Triclinic Hf4Pt4Zn3Cd from first principles

Hf4Pt4Zn3Cd was modelled from HfPtZn (Cmcm; itself a constructed crystal) by replacing 25% of the Zn by Cd in an ordered pattern.

Structure relaxed by r2SCAN in the program VASP. Relaxed separately: PBEsol (VASP) and the machine-learned potential PET-OMat-S.

Computing times, on virtual CPUs of a shared Intel Xeon server
Method | k-points | One run
r2SCAN (VASP) | 7×5×5 | 4.3 min on 16 CPUs
PBEsol (VASP) | 7×5×5 | 2.6 min on 8 CPUs
PET-OMat-S | n/a | under 1 s on 1 CPU
One run is the wall time to compute the 12-atom cell from scratch, at fixed geometry with those k-points, plus any analysis of its bands, orbitals and charges, which differs between methods.

The density of states is a broadened average over interpolated bands, and can be 20% or more from the value at the Fermi level itself.

data_Hf4Pt4Zn3Cd
_symmetry_space_group_name_H-M 'P-1'
_symmetry_Int_Tables_number 2
_cell_length_a 4.966
_cell_length_b 6.912
_cell_length_c 6.915
_cell_angle_alpha 101.06
_cell_angle_beta 104.41
_cell_angle_gamma 108.27
loop_
_atom_site_label
_atom_site_fract_x
_atom_site_fract_y
_atom_site_fract_z
Cd1 0 0 0
Zn1 0 0.5 0.5
Zn2 0.0147 0.7457 0.2593
Hf1 0.6022 0.0316 0.2749
Hf2 0.4057 0.476 0.2312
Pt1 0.2301 0.178 0.443
Pt2 0.7682 0.3276 0.0625

Formation energy (eV/atom): r2SCAN gives −0.878, PBEsol gives −0.805, PET-OMat-S gives −0.802
Volume per atom (Å³): r2SCAN gives 17.39, PBEsol gives 17.09, PET-OMat-S gives 17.78
Bulk modulus (GPa): PET-OMat-S gives 152
Density of states within 0.4 eV of E_F (states/eV per atom): r2SCAN gives 0.37, PBEsol gives 0.42

It has no band gap in r2SCAN, and the states at the Fermi level are mainly Hf d and Pt d.

At 0 K, PET-OMat-S finds no imaginary vibration in a supercell of 24 atoms. Its r2SCAN energy of mixing from HfPtZn and HfPtCd in the Cmcm structure is +9 meV/atom.